Relaxed structures from a DFT study of these cases:
- (cyclopentadienyl)tris(dimethylamido)hafnium adsorbed on a full inhibitor layer of 3-hexyne (bound by hexyne → C6H9* + ½ H2; 3.2 per nm²) on bare Ru(0001)
- the reaction HfCp(NMe2)3 → C11H22HfN3* + H* (by C-H scission; HfCp(NMe2)3 = (cyclopentadienyl)tris(dimethylamido)hafnium) at a full inhibitor layer of 3-hexyne (bound by hexyne → C6H9* + ½ H2; 3.2 per nm²) on bare Ru(0001)
- the reaction HfCp(NMe2)3 → Hf(C5H5)(NMe2)2* + NMe2* (HfCp(NMe2)3 = (cyclopentadienyl)tris(dimethylamido)hafnium) at a full inhibitor layer of 3-hexyne (bound by hexyne → C6H9* + ½ H2; 3.2 per nm²) on bare Ru(0001)
- (cyclopentadienyl)tris(dimethylamido)hafnium adsorbed on a full inhibitor layer of 3-hexyne (bound by hexyne → C6H9* + ½ H2; 3.2 per nm²), less one molecule per cell, on bare Ru(0001)
- the reaction HfCp(NMe2)3 → C11H22HfN3* + H* (by C-H scission; HfCp(NMe2)3 = (cyclopentadienyl)tris(dimethylamido)hafnium) at a full inhibitor layer of 3-hexyne (bound by hexyne → C6H9* + ½ H2; 3.2 per nm²), less one molecule per cell, on bare Ru(0001)
- the reaction HfCp(NMe2)3 → Hf(C5H5)(NMe2)2* + NMe2* (HfCp(NMe2)3 = (cyclopentadienyl)tris(dimethylamido)hafnium) at a full inhibitor layer of 3-hexyne (bound by hexyne → C6H9* + ½ H2; 3.2 per nm²), less one molecule per cell, on bare Ru(0001)

They can include metastable forms and reference structures, such as a clean host or a free molecule. Learned potentials proposed many of the starting structures, and made any amorphous part.

A slab (C41H68HfN3Ru100), relaxed in r2SCAN+rVV10 with the first 50 atoms held:
213
Lattice="13.485 0 0 -6.7425 11.6784 0 0 0 30" pbc="T T F"
Ru 0 1.557 6
Ru 2.697 1.557 6
Ru 5.394 1.557 6
Ru 8.091 1.557 6
Ru 10.788 1.557 6
Ru -1.349 3.893 6
Ru 1.348 3.893 6
Ru 4.045 3.893 6
Ru 6.742 3.893 6
Ru 9.439 3.893 6
Ru -2.697 6.229 6
Ru 0 6.229 6
Ru 2.697 6.229 6
Ru 5.394 6.229 6
Ru 8.091 6.229 6
Ru -4.046 8.564 6
Ru -1.349 8.564 6
Ru 1.348 8.564 6
Ru 4.045 8.564 6
Ru 6.742 8.564 6
Ru -5.394 10.9 6
Ru -2.697 10.9 6
Ru 0 10.9 6
Ru 2.697 10.9 6
Ru 5.394 10.9 6
Ru 1.348 0.779 8.126
Ru 4.045 0.779 8.126
Ru 6.742 0.779 8.126
Ru 9.439 0.779 8.126
Ru 12.136 0.779 8.126
Ru 0 3.114 8.126
Ru 2.697 3.114 8.126
Ru 5.394 3.114 8.126
Ru 8.091 3.114 8.126
Ru 10.788 3.114 8.126
Ru -1.349 5.45 8.126
Ru 1.348 5.45 8.126
Ru 4.045 5.45 8.126
Ru 6.742 5.45 8.126
Ru 9.439 5.45 8.126
Ru -2.697 7.786 8.126
Ru 0 7.786 8.126
Ru 2.697 7.786 8.126
Ru 5.394 7.786 8.126
Ru 8.091 7.786 8.126
Ru -4.046 10.121 8.126
Ru -1.349 10.121 8.126
Ru 1.348 10.121 8.126
Ru 4.045 10.121 8.126
Ru 6.742 10.121 8.126
Ru -0.01 1.551 10.24
Ru 8.095 1.559 10.248
Ru 10.79 1.559 10.233
Ru -1.353 3.888 10.237
Ru 1.341 3.901 10.203
Ru 4.044 3.877 10.226
Ru 9.437 3.907 10.23
Ru 0.001 6.239 10.247
Ru 2.701 6.209 10.237
Ru -4.045 8.558 10.213
Ru -1.34 8.57 10.235
Ru 1.358 8.568 10.236
Ru 4.039 8.56 10.234
Ru -2.701 10.896 10.247
Ru 0.011 10.905 10.234
Ru 2.698 10.918 10.248
Ru 5.396 10.896 10.245
Ru 2.701 1.569 10.253
Ru 5.407 1.574 10.254
Ru 6.729 3.878 10.254
Ru -2.694 6.242 10.262
Ru 5.385 6.209 10.269
Ru 8.097 6.236 10.267
Ru 6.74 8.573 10.252
Ru -5.388 10.882 10.252
Ru 4.007 0.75 12.279
Ru 1.364 0.756 12.274
Ru 2.69 3.073 12.328
Ru 8.072 3.13 12.332
Ru 10.741 3.194 12.341
Ru 1.326 5.442 12.268
Ru -1.309 5.468 12.287
Ru 6.749 5.483 12.299
Ru 2.666 7.722 12.346
Ru -2.619 7.757 12.348
Ru 0 7.777 12.346
Ru 5.437 7.777 12.287
Ru -1.342 10.123 12.263
Ru 1.317 10.144 12.346
Ru 6.726 10.153 12.289
Ru 6.778 0.729 12.384
Ru 12.147 0.731 12.384
Ru 9.476 0.825 12.356
Ru 0.03 3.14 12.366
Ru 4.04 5.508 12.387
Ru 9.473 5.511 12.36
Ru 8.002 7.753 12.383
Ru -4.031 10.141 12.364
Ru 4.062 10.111 12.391
Ru 5.411 3.112 12.72
C -1.324 2.321 13.786
C -4.098 8.502 13.78
C 2.673 9.19 13.806
C 10.888 1.723 13.879
C -3.96 7.094 13.913
C 1.36 8.652 13.892
C 4.222 4.193 14.04
C 6.472 1.975 14.079
C 3.573 2.969 14.119
C 7.13 3.19 14.137
C -0.302 3.007 14.51
C -4.055 9.754 14.497
C 3.731 9.806 14.541
H 5.3 0.276 14.576
C 6.3 0.705 14.627
C 4.278 5.488 14.589
H 7.307 9.958 14.728
H -1.396 4.845 14.781
H 5.262 5.909 14.783
H 5.101 8.141 14.794
H -1.348 8.054 14.943
H -0.896 9.752 14.946
H 2.818 1.217 15.047
H 0.455 2.365 14.958
H -3.107 9.965 14.992
H 3.454 10.74 15.021
H 7.252 5.09 15.09
H 9.451 0.82 15.178
H 9.614 5.372 15.183
C -5.26 10.269 15.242
C 10.298 1.498 15.254
C 3.383 2.109 15.339
C -0.647 4.239 15.309
H 2.245 5.481 15.263
C 9.675 6.457 15.279
C 0.766 8.404 15.273
C 4.722 9.009 15.348
H -5.271 11.362 15.29
C 7.325 4.032 15.362
H 3.057 7.037 15.431
C -0.697 8.788 15.424
H 1.116 11.087 15.408
H 0.229 4.871 15.472
C 3.193 5.962 15.514
H 0.881 7.343 15.513
H 9.877 2.455 15.584
H -2.785 6.657 15.618
H 5.577 9.625 15.618
H 4.358 1.749 15.682
H 8.37 3.896 15.667
C 7.153 0.169 15.75
H 11.888 0.157 15.869
H 7.666 7.007 15.899
H 1.364 8.956 16.008
H 7.727 0.968 16.222
H 1.782 3.303 16.231
C 11.304 0.983 16.282
H 5.376 3.882 16.301
H -1.068 3.986 16.294
C 8.677 6.968 16.314
H 4.277 8.642 16.283
H -5.315 9.892 16.273
C 2.7 2.796 16.523
C 6.424 3.721 16.55
H -0.957 8.875 16.482
H -0.213 11.382 16.519
H 12.007 1.763 16.575
H 3.432 5.735 16.561
H -4.555 7.979 16.634
H 6.537 2.685 16.873
H -2.619 11.237 16.899
H 3.356 3.534 16.985
H 10.791 0.631 17.18
H 8.669 6.325 17.197
H 2.453 2.049 17.282
H 6.675 4.366 17.395
H -3.033 9.641 17.531
H 2.322 10.424 17.474
H -2.472 7.545 17.604
H 2.651 7.995 17.675
C -2.801 10.665 17.823
H -0.1 6.419 18.071
H 5.553 1.039 18.161
H -3.703 11.099 18.286
C 1.959 10.428 18.514
C -2.028 7.398 18.575
H 1.244 11.25 18.607
C 2.324 8.094 18.72
N -1.664 10.725 18.717
C -0.779 6.793 18.824
N 1.357 9.157 18.878
H 1.917 7.134 19.035
C 5.326 0.441 19.057
H 2.823 10.661 19.158
H 3.227 8.288 19.319
H 4.439 0.898 19.525
Hf -0.552 9.227 19.609
H 6.159 0.537 19.755
C -2.596 7.77 19.818
H -3.545 8.266 19.957
C -0.567 6.787 20.223
H 0.303 6.405 20.737
C -1.694 7.387 20.839
N -0.14 10.159 21.372
H 1.933 9.891 21.46
H -2.188 10.56 21.633
H -1.832 7.536 21.9
C 1.115 10.255 22.083
C -1.243 10.638 22.179
H 1.335 11.296 22.366
H 5.631 0.018 22.452
H 1.105 9.667 23.014
H -1.348 10.071 23.118

A slab (C41H68HfN3Ru100), relaxed in r2SCAN+rVV10 with the first 50 atoms held:
213
Lattice="13.485 0 0 -6.7425 11.6784 0 0 0 30" pbc="T T F"
Ru 0 1.557 6
Ru 2.697 1.557 6
Ru 5.394 1.557 6
Ru 8.091 1.557 6
Ru 10.788 1.557 6
Ru -1.349 3.893 6
Ru 1.348 3.893 6
Ru 4.045 3.893 6
Ru 6.742 3.893 6
Ru 9.439 3.893 6
Ru -2.697 6.229 6
Ru 0 6.229 6
Ru 2.697 6.229 6
Ru 5.394 6.229 6
Ru 8.091 6.229 6
Ru -4.046 8.564 6
Ru -1.349 8.564 6
Ru 1.348 8.564 6
Ru 4.045 8.564 6
Ru 6.742 8.564 6
Ru -5.394 10.9 6
Ru -2.697 10.9 6
Ru 0 10.9 6
Ru 2.697 10.9 6
Ru 5.394 10.9 6
Ru 1.348 0.779 8.126
Ru 4.045 0.779 8.126
Ru 6.742 0.779 8.126
Ru 9.439 0.779 8.126
Ru 12.136 0.779 8.126
Ru 0 3.114 8.126
Ru 2.697 3.114 8.126
Ru 5.394 3.114 8.126
Ru 8.091 3.114 8.126
Ru 10.788 3.114 8.126
Ru -1.349 5.45 8.126
Ru 1.348 5.45 8.126
Ru 4.045 5.45 8.126
Ru 6.742 5.45 8.126
Ru 9.439 5.45 8.126
Ru -2.697 7.786 8.126
Ru 0 7.786 8.126
Ru 2.697 7.786 8.126
Ru 5.394 7.786 8.126
Ru 8.091 7.786 8.126
Ru -4.046 10.121 8.126
Ru -1.349 10.121 8.126
Ru 1.348 10.121 8.126
Ru 4.045 10.121 8.126
Ru 6.742 10.121 8.126
Ru -0.01 1.551 10.239
Ru 8.094 1.558 10.248
Ru 10.79 1.559 10.233
Ru -1.353 3.889 10.237
Ru 1.341 3.901 10.203
Ru 4.044 3.877 10.227
Ru 9.438 3.907 10.231
Ru 0.001 6.239 10.246
Ru 2.701 6.209 10.237
Ru -4.045 8.559 10.213
Ru -1.339 8.57 10.235
Ru 1.357 8.567 10.236
Ru 4.04 8.56 10.235
Ru -2.701 10.896 10.248
Ru 0.011 10.906 10.234
Ru 2.698 10.919 10.247
Ru 5.396 10.895 10.245
Ru 2.701 1.568 10.253
Ru 5.407 1.574 10.253
Ru 6.729 3.878 10.254
Ru -2.693 6.242 10.261
Ru 5.385 6.208 10.269
Ru 8.097 6.236 10.267
Ru 6.74 8.573 10.252
Ru -5.388 10.882 10.252
Ru 1.363 0.756 12.275
Ru 4.007 0.75 12.279
Ru 2.69 3.074 12.328
Ru 8.072 3.13 12.331
Ru 10.743 3.193 12.339
Ru 1.326 5.442 12.267
Ru -1.309 5.469 12.287
Ru 6.749 5.483 12.298
Ru 2.668 7.724 12.346
Ru -2.622 7.757 12.346
Ru 0.001 7.778 12.347
Ru 5.438 7.778 12.287
Ru -1.342 10.124 12.264
Ru 1.315 10.145 12.346
Ru 6.725 10.152 12.289
Ru 6.777 0.73 12.383
Ru 12.145 0.732 12.384
Ru 9.476 0.825 12.355
Ru 0.029 3.142 12.365
Ru 4.04 5.51 12.387
Ru 9.473 5.513 12.36
Ru 8.005 7.753 12.383
Ru -4.031 10.141 12.363
Ru 4.062 10.111 12.39
Ru 5.411 3.113 12.721
C -1.316 2.313 13.789
C -4.097 8.503 13.78
C 2.672 9.186 13.806
C 10.889 1.729 13.881
C -3.959 7.096 13.914
C 1.357 8.652 13.89
C 4.228 4.199 14.043
C 6.468 1.973 14.08
C 3.571 2.979 14.12
C 7.133 3.185 14.136
C -0.297 3.005 14.51
C -4.054 9.757 14.497
C 3.726 9.809 14.541
H 5.297 0.273 14.578
C 6.296 0.705 14.632
C 4.285 5.494 14.592
H 7.309 9.945 14.737
H -1.413 4.827 14.793
H 5.269 5.919 14.78
H 5.107 8.154 14.803
H -1.346 8.05 14.933
H -0.903 9.75 14.948
H 0.469 2.37 14.951
H -3.105 9.968 14.99
H 3.441 10.742 15.017
H 2.81 1.231 15.05
H 7.26 5.087 15.081
H 9.445 0.833 15.177
H 9.619 5.376 15.188
C -5.259 10.271 15.242
C 10.297 1.505 15.254
C 3.38 2.12 15.341
C -0.648 4.233 15.312
H 2.255 5.481 15.273
C 9.674 6.462 15.282
C 0.764 8.408 15.272
H -5.279 11.364 15.276
C 7.333 4.03 15.357
H 3.06 7.043 15.426
C -0.701 8.784 15.421
C 4.72 9.022 15.353
H 1.121 11.096 15.407
H 0.221 4.878 15.463
C 3.202 5.97 15.517
H 0.885 7.349 15.519
H 9.881 2.465 15.585
H -2.789 6.669 15.626
H 5.57 9.645 15.623
H 4.354 1.756 15.681
H 8.378 3.896 15.659
C 7.151 0.17 15.753
H 11.875 0.152 15.872
H 7.659 7.004 15.89
H 1.359 8.967 16.004
H 7.718 0.971 16.23
H 1.78 3.31 16.243
C 11.299 0.984 16.282
H 5.386 3.882 16.302
H -1.052 3.974 16.303
C 8.668 6.969 16.311
H 4.276 8.655 16.288
H -5.304 9.907 16.278
C 2.703 2.808 16.528
C 6.435 3.725 16.549
H -0.966 8.864 16.479
H -0.212 11.373 16.518
H 12.009 1.759 16.573
H 3.446 5.752 16.564
H -4.571 7.981 16.632
H 6.551 2.691 16.879
H -2.616 11.25 16.897
H 3.359 3.551 16.982
H 10.784 0.639 17.182
H 8.656 6.326 17.195
H 2.467 2.063 17.292
H 6.687 4.376 17.39
H -3.041 9.663 17.543
H 2.324 10.428 17.472
H -2.497 7.567 17.625
H 2.641 7.997 17.668
C -2.8 10.687 17.827
H -0.125 6.434 18.075
H 5.57 1.052 18.151
H -3.698 11.132 18.288
C 1.963 10.432 18.512
C -2.045 7.421 18.593
H 1.254 11.259 18.608
C 2.315 8.096 18.714
N -1.662 10.745 18.719
C -0.797 6.811 18.833
N 1.354 9.164 18.875
H 1.903 7.137 19.027
C 5.338 0.461 19.05
H 2.829 10.658 19.155
H 3.219 8.283 19.313
H 4.454 0.927 19.515
Hf -0.552 9.245 19.611
H 6.171 0.555 19.748
C -2.601 7.799 19.839
H -3.548 8.3 19.985
C -0.574 6.809 20.23
H 0.299 6.427 20.738
C -1.693 7.415 20.854
N -0.132 10.178 21.372
H 1.937 9.883 21.456
H -2.173 10.608 21.636
H -1.82 7.57 21.915
C 1.125 10.254 22.082
C -1.227 10.667 22.184
H 1.358 11.29 22.372
H 5.664 0.042 22.466
H 1.11 9.66 23.01
H -1.341 10.093 23.117

A slab (C41H68HfN3Ru100), relaxed in r2SCAN+rVV10 with the first 50 atoms held:
213
Lattice="13.485 0 0 -6.7425 11.6784 0 0 0 30" pbc="T T F"
Ru 0 1.557 6
Ru 2.697 1.557 6
Ru 5.394 1.557 6
Ru 8.091 1.557 6
Ru 10.788 1.557 6
Ru -1.349 3.893 6
Ru 1.348 3.893 6
Ru 4.045 3.893 6
Ru 6.742 3.893 6
Ru 9.439 3.893 6
Ru -2.697 6.229 6
Ru 0 6.229 6
Ru 2.697 6.229 6
Ru 5.394 6.229 6
Ru 8.091 6.229 6
Ru -4.046 8.564 6
Ru -1.349 8.564 6
Ru 1.348 8.564 6
Ru 4.045 8.564 6
Ru 6.742 8.564 6
Ru -5.394 10.9 6
Ru -2.697 10.9 6
Ru 0 10.9 6
Ru 2.697 10.9 6
Ru 5.394 10.9 6
Ru 1.348 0.779 8.126
Ru 4.045 0.779 8.126
Ru 6.742 0.779 8.126
Ru 9.439 0.779 8.126
Ru 12.136 0.779 8.126
Ru 0 3.114 8.126
Ru 2.697 3.114 8.126
Ru 5.394 3.114 8.126
Ru 8.091 3.114 8.126
Ru 10.788 3.114 8.126
Ru -1.349 5.45 8.126
Ru 1.348 5.45 8.126
Ru 4.045 5.45 8.126
Ru 6.742 5.45 8.126
Ru 9.439 5.45 8.126
Ru -2.697 7.786 8.126
Ru 0 7.786 8.126
Ru 2.697 7.786 8.126
Ru 5.394 7.786 8.126
Ru 8.091 7.786 8.126
Ru -4.046 10.121 8.126
Ru -1.349 10.121 8.126
Ru 1.348 10.121 8.126
Ru 4.045 10.121 8.126
Ru 6.742 10.121 8.126
Ru -0.005 1.552 10.242
Ru 2.698 1.561 10.24
Ru 5.411 1.58 10.247
Ru 8.095 1.558 10.241
Ru 10.793 1.554 10.232
Ru -1.344 3.883 10.24
Ru 1.339 3.902 10.21
Ru 4.05 3.886 10.218
Ru -2.69 6.228 10.222
Ru -0.002 6.235 10.244
Ru 2.702 6.219 10.242
Ru -4.052 8.561 10.234
Ru -1.341 8.554 10.246
Ru 1.356 8.568 10.244
Ru 4.042 8.559 10.231
Ru 6.748 8.573 10.223
Ru 0.013 10.907 10.245
Ru 2.694 10.91 10.237
Ru 5.406 10.89 10.232
Ru 6.733 3.874 10.257
Ru 9.44 3.895 10.251
Ru 5.392 6.213 10.262
Ru 8.1 6.245 10.263
Ru -5.395 10.88 10.261
Ru -2.703 10.888 10.252
Ru 1.371 0.781 12.308
Ru 4.028 0.789 12.27
Ru 9.464 0.8 12.325
Ru 2.698 3.069 12.297
Ru 8.092 3.136 12.349
Ru 10.761 3.167 12.341
Ru 1.309 5.447 12.27
Ru 9.477 5.43 12.279
Ru -1.332 5.483 12.277
Ru 6.759 5.502 12.289
Ru -2.669 7.752 12.348
Ru 0.021 7.765 12.343
Ru 5.473 7.786 12.281
Ru -1.326 10.132 12.268
Ru 6.737 10.113 12.313
Ru 6.76 0.738 12.381
Ru 12.137 0.725 12.387
Ru 0.02 3.146 12.385
Ru 4.035 5.535 12.37
Ru 2.651 7.743 12.353
Ru 8.095 7.723 12.406
Ru 1.321 10.136 12.363
Ru 4.086 10.105 12.362
Ru -3.961 10.194 12.485
Ru 5.431 3.159 12.694
H -5.421 10.903 13.366
C 2.648 9.258 13.836
C 10.865 1.735 13.874
C 12.191 2.183 13.864
C 1.389 8.652 13.939
C -3.441 8.8 13.95
C 6.552 2.09 14.048
C 4.205 4.215 13.982
C 3.556 3 14.095
C 7.134 3.338 14.139
C -4.137 7.616 14.058
H -1.715 9.998 14.294
C -2.828 9.977 14.426
H 5.19 0.588 14.523
C 6.257 0.803 14.533
C -0.305 2.953 14.545
C 3.807 9.783 14.491
C 4.178 5.491 14.575
H 4.84 7.904 14.618
H 5.119 5.962 14.836
H 9.299 0.686 14.88
H 0.554 2.396 14.91
H -1.518 4.698 14.86
H 9.45 5.648 14.872
H 7.269 5.284 14.991
H 3.678 10.733 14.999
H 7.004 10.96 15.007
C 9.997 1.503 15.087
H 2.108 5.33 15.093
H 9.359 2.383 15.155
C 9.448 6.684 15.238
H -0.296 8.822 15.225
C 4.754 8.843 15.178
H 5.746 9.277 15.227
H 1.08 11.176 15.242
H 2.893 1.335 15.252
C 7.097 4.257 15.333
H 0.472 7.268 15.286
C 0.687 8.342 15.258
C 3.185 2.374 15.407
C -0.721 4.144 15.37
C 3.008 5.842 15.446
H 2.814 6.909 15.403
H 0.113 4.834 15.526
H -1.906 6.88 15.512
C 7.004 0.097 15.637
H 2.263 2.895 15.699
H 6.084 4.24 15.738
C -3.195 10.63 15.736
H -4.238 10.941 15.743
H 8.53 6.772 15.836
H 7.814 9.041 15.793
H -2.59 11.512 15.933
C 6.899 11.333 16.026
C -2.815 6.913 16.118
H -0.157 0.683 16.156
H 9.104 4.031 16.19
H 4.428 8.578 16.198
H -0.405 11.092 16.169
H 5.153 2.093 16.308
H 7.418 0.796 16.372
C 10.68 1.256 16.426
H -1.108 3.863 16.362
H 11.177 0.284 16.459
C 8.056 3.943 16.481
H 3.175 5.567 16.499
H 1.762 9.777 16.515
H 11.424 2.025 16.641
C 4.18 2.513 16.559
H -2.852 7.89 16.606
C 1.396 8.751 16.554
H -3.032 9.94 16.575
H 4.326 3.563 16.821
H 2.245 8.107 16.78
C 7.569 9.21 16.845
H 7.892 2.932 16.864
H -2.743 6.146 16.895
H 6.775 8.514 17.132
N 7.131 10.589 17.073
H 9.932 1.277 17.225
H 0.573 2.576 17.295
H 7.881 4.645 17.302
H 3.812 1.997 17.45
H 0.695 8.675 17.389
H -5.031 9 17.447
H 1.651 1.285 17.821
C 0.993 2.091 18.184
H 4.404 9.655 18.153
H 1.638 2.815 18.7
H -1.423 3.127 18.676
N -0.055 1.571 19.054
C 4.817 9.958 19.105
Hf 6.962 11.27 19.126
H 10.597 0.249 19.446
H -3.252 9.376 19.393
H 4.017 0.135 19.503
C -0.934 2.618 19.517
H 6.182 8.271 19.621
H -4.881 8.838 19.813
N -4.626 10.934 19.788
C 4.521 11.153 19.794
C 5.761 9.233 19.878
H 2.742 1.254 20.013
C -4.123 9.595 20.028
C 3.123 0.241 20.134
H -0.377 3.379 20.08
H 11.777 2.211 20.166
C 6.049 9.985 21.042
C 5.289 11.178 20.984
H -3.806 9.465 21.074
H 3.445 0.127 21.179
H 12.042 0.29 21.72
H 6.738 9.706 21.824

A slab (C41H68HfN3Ru100), relaxed in r2SCAN+rVV10 with the first 50 atoms held:
213
Lattice="13.485 0 0 -6.7425 11.6784 0 0 0 30" pbc="T T F"
Ru 0 1.557 6
Ru 2.697 1.557 6
Ru 5.394 1.557 6
Ru 8.091 1.557 6
Ru 10.788 1.557 6
Ru -1.349 3.893 6
Ru 1.348 3.893 6
Ru 4.045 3.893 6
Ru 6.742 3.893 6
Ru 9.439 3.893 6
Ru -2.697 6.229 6
Ru 0 6.229 6
Ru 2.697 6.229 6
Ru 5.394 6.229 6
Ru 8.091 6.229 6
Ru -4.046 8.564 6
Ru -1.349 8.564 6
Ru 1.348 8.564 6
Ru 4.045 8.564 6
Ru 6.742 8.564 6
Ru -5.394 10.9 6
Ru -2.697 10.9 6
Ru 0 10.9 6
Ru 2.697 10.9 6
Ru 5.394 10.9 6
Ru 1.348 0.779 8.126
Ru 4.045 0.779 8.126
Ru 6.742 0.779 8.126
Ru 9.439 0.779 8.126
Ru 12.136 0.779 8.126
Ru 0 3.114 8.126
Ru 2.697 3.114 8.126
Ru 5.394 3.114 8.126
Ru 8.091 3.114 8.126
Ru 10.788 3.114 8.126
Ru -1.349 5.45 8.126
Ru 1.348 5.45 8.126
Ru 4.045 5.45 8.126
Ru 6.742 5.45 8.126
Ru 9.439 5.45 8.126
Ru -2.697 7.786 8.126
Ru 0 7.786 8.126
Ru 2.697 7.786 8.126
Ru 5.394 7.786 8.126
Ru 8.091 7.786 8.126
Ru -4.046 10.121 8.126
Ru -1.349 10.121 8.126
Ru 1.348 10.121 8.126
Ru 4.045 10.121 8.126
Ru 6.742 10.121 8.126
Ru -0.005 1.553 10.242
Ru 2.702 1.565 10.245
Ru 8.098 1.56 10.247
Ru 10.786 1.558 10.23
Ru -1.354 3.887 10.238
Ru 1.339 3.9 10.201
Ru 4.046 3.878 10.22
Ru 9.434 3.909 10.228
Ru 0 6.237 10.249
Ru 2.704 6.213 10.234
Ru -4.046 8.558 10.213
Ru -1.338 8.57 10.239
Ru 1.36 8.568 10.235
Ru 4.041 8.56 10.232
Ru 6.744 8.567 10.238
Ru -5.391 10.882 10.249
Ru -2.702 10.891 10.248
Ru 0.014 10.907 10.236
Ru 2.696 10.916 10.247
Ru 5.399 10.893 10.249
Ru 5.411 1.577 10.252
Ru 6.735 3.876 10.258
Ru -2.694 6.237 10.259
Ru 5.389 6.212 10.267
Ru 8.101 6.242 10.274
Ru 1.382 0.75 12.291
Ru 4.011 0.752 12.274
Ru 2.688 3.063 12.308
Ru 10.734 3.181 12.342
Ru 1.323 5.441 12.263
Ru -1.309 5.461 12.289
Ru 6.749 5.488 12.3
Ru 2.661 7.731 12.346
Ru 0.003 7.78 12.344
Ru 5.446 7.781 12.285
Ru -1.335 10.13 12.261
Ru 6.74 10.122 12.3
Ru 6.748 0.727 12.39
Ru 12.125 0.738 12.4
Ru 9.471 0.817 12.355
Ru 0.033 3.146 12.382
Ru 8.088 3.141 12.352
Ru 4.031 5.51 12.368
Ru 9.467 5.514 12.362
Ru -2.58 7.745 12.356
Ru 8.027 7.758 12.385
Ru -4.025 10.142 12.369
Ru 1.32 10.139 12.352
Ru 4.058 10.101 12.383
Ru 5.418 3.123 12.688
H -6.724 11.658 13.391
C 12.095 2.366 13.772
C -3.952 8.491 13.763
C 2.675 9.178 13.842
C 10.853 1.694 13.882
C -3.976 7.079 13.91
C 1.377 8.656 13.919
C 4.167 4.153 13.984
C 6.505 2.019 14.058
C 3.585 2.902 14.085
C 7.115 3.259 14.142
C 6.182 0.738 14.54
C -0.342 2.987 14.522
C -3.831 9.734 14.488
C 3.774 9.779 14.525
H 5.116 0.507 14.552
C 4.107 5.44 14.561
H 5.138 8.097 14.674
H -1.268 4.916 14.806
H 5.033 5.929 14.848
H -2.817 9.946 14.843
H 1.996 5.384 14.9
H 0.363 2.29 14.976
H 3.531 10.707 15.03
H 7.335 5.179 15.056
H 7.609 9.794 15.124
H 9.441 0.803 15.236
H 3.266 1.077 15.155
H 9.781 5.377 15.175
H 0.451 7.259 15.245
C 0.658 8.334 15.226
H -0.327 8.808 15.176
C 10.324 1.441 15.275
C 9.628 6.454 15.286
C 4.773 8.944 15.274
H 1.168 11.346 15.264
C 3.275 2.155 15.35
C -0.673 4.188 15.372
C 7.065 4.159 15.351
C 2.897 5.785 15.378
H 2.787 6.862 15.443
C -4.9 10.15 15.462
C 6.94 0.013 15.619
H 2.229 2.402 15.578
H -1.791 6.997 15.593
H 5.64 9.543 15.556
H -4.968 11.237 15.561
H 11.982 0.111 15.707
H 9.968 2.399 15.655
H 6.028 4.202 15.689
H 0.227 4.694 15.726
H 8.668 6.578 15.798
H -0.365 10.811 15.93
C -2.737 7.042 16.137
C 11.376 0.862 16.22
H 4.342 8.518 16.194
H -1.268 3.907 16.256
H 5.173 2.189 16.415
H 8.981 3.875 16.363
H 2.943 5.376 16.399
H -2.929 8.088 16.384
H 7.097 0.636 16.508
C 7.918 3.717 16.538
C 1.352 8.733 16.531
H -4.698 9.733 16.46
H 1.686 9.77 16.523
H 12.055 1.641 16.568
C 4.131 2.468 16.574
H 2.225 8.112 16.732
H 7.764 2.66 16.761
H 4.101 3.533 16.816
H 7.129 8.035 16.878
H 10.911 0.392 17.093
H -2.628 6.479 17.069
H 5.147 6.149 17.239
H 3.761 1.916 17.442
H 7.64 4.288 17.429
H 0.652 8.607 17.363
H -6.619 11.666 17.556
H 7.329 6.5 17.742
C 7.101 7.563 17.865
C 4.871 6.886 17.988
H 7.453 10.149 18.226
H 3.845 6.933 18.322
N 5.772 7.728 18.47
H 7.868 8.011 18.497
C -6.339 11.167 18.491
H 12.094 1.399 18.92
H -5.451 11.674 18.899
H 2.582 8.631 19.055
N 6.046 11.154 19.446
C 12.398 0.821 19.801
C 3.076 8.892 19.979
Hf 5.582 9.267 19.994
H 2.956 11.107 19.961
H -0.248 1.359 20.266
H 11.571 0.814 20.509
C 3.265 10.203 20.463
H 3.685 6.916 20.824
C 3.653 7.992 20.914
N 7.271 8.782 21.013
H 6.675 6.762 21.066
H 8.42 7.016 21.174
H -5.34 10.677 21.193
H -4.191 9.327 21.274
C 7.445 7.421 21.481
C -5.2 9.66 21.559
C 3.969 10.123 21.687
C 4.201 8.753 21.972
H 4.283 10.955 22.3
H 7.393 7.351 22.578
H -5.233 9.685 22.659
H 4.718 8.363 22.836
